Relaxed structures from a DFT study of the 180° domain wall on (010) in polar orthorhombic (Pca21) Hf0.75Zr0.25O2

They can include metastable forms and reference structures, such as a clean host or a free molecule. Learned potentials proposed many of the starting structures, and made any amorphous part.

The unit cell (3 Hf, 8 O and 1 Zr atoms), relaxed in r2SCAN+rVV10:
12
Lattice="5.241 0 0 0 5.0283 0 0 0 5.0529" pbc="T T T"
O 4.554 3.395 0.684
O 1.944 4.131 0.68
O 3.837 1.059 1.257
O 1.227 1.462 1.252
Hf 2.448 0.088 2.516
Hf 5.068 2.423 2.517
O 3.32 3.422 3.217
O 0.694 4.132 3.19
O 4.008 1.064 3.775
O 1.396 1.465 3.772
Zr 0.162 0.079 5.045
Hf 2.787 2.422 5.04

The unit cell (3 Hf, 8 O and 1 Zr atoms), relaxed in LDA:
12
Lattice="5.1898 0 0 0 4.9869 0 0 0 5.0052" pbc="T T T"
O 4.511 3.363 0.679
O 1.925 4.103 0.675
O 3.808 1.045 1.239
O 1.223 1.455 1.234
Hf 2.423 0.09 2.497
Hf 5.017 2.4 2.497
O 3.285 3.388 3.187
O 0.685 4.103 3.162
O 3.962 1.05 3.734
O 1.374 1.457 3.731
Zr 0.164 0.082 5.002
Hf 2.762 2.399 4.997

The unit cell (3 Hf, 8 O and 1 Zr atoms), relaxed in HSE06:
12
Lattice="5.2504 0 0 0 5.0396 0 0 0 5.0668" pbc="T T T"
O 4.547 3.428 0.705
O 1.926 4.122 0.702
O 1.212 1.447 1.245
O 3.832 1.077 1.252
Hf 2.453 0.083 2.51
Hf 5.079 2.433 2.512
O 3.34 3.444 3.242
O 0.711 4.124 3.225
O 4.033 1.079 3.78
O 1.413 1.452 3.775
Zr 0.164 0.076 5.046
Hf 2.792 2.433 5.042

The unit cell (3 Hf, 8 O and 1 Zr atoms), relaxed in r2SCAN:
12
Lattice="5.2559 0 0 0 5.0404 0 0 0 5.0681" pbc="T T T"
O 4.559 3.414 0.697
O 1.941 4.129 0.694
O 3.837 1.07 1.256
O 1.219 1.457 1.25
Hf 2.456 0.085 2.518
Hf 5.083 2.431 2.518
O 3.338 3.441 3.237
O 0.705 4.131 3.21
O 4.031 1.075 3.782
O 1.411 1.46 3.778
Hf 2.794 2.43 5.049
Zr 0.162 0.077 5.054

The unit cell (3 Hf, 8 O and 1 Zr atoms), relaxed in PBEsol:
12
Lattice="5.2351 0 0 0 5.0257 0 0 0 5.0486" pbc="T T T"
O 4.546 3.399 0.69
O 1.936 4.127 0.686
O 3.833 1.059 1.249
O 1.223 1.46 1.243
Hf 2.444 0.087 2.514
Hf 5.061 2.422 2.515
O 3.318 3.421 3.219
O 0.696 4.127 3.196
O 4.007 1.063 3.766
O 1.396 1.462 3.762
Zr 0.165 0.08 5.041
Hf 2.785 2.421 5.036
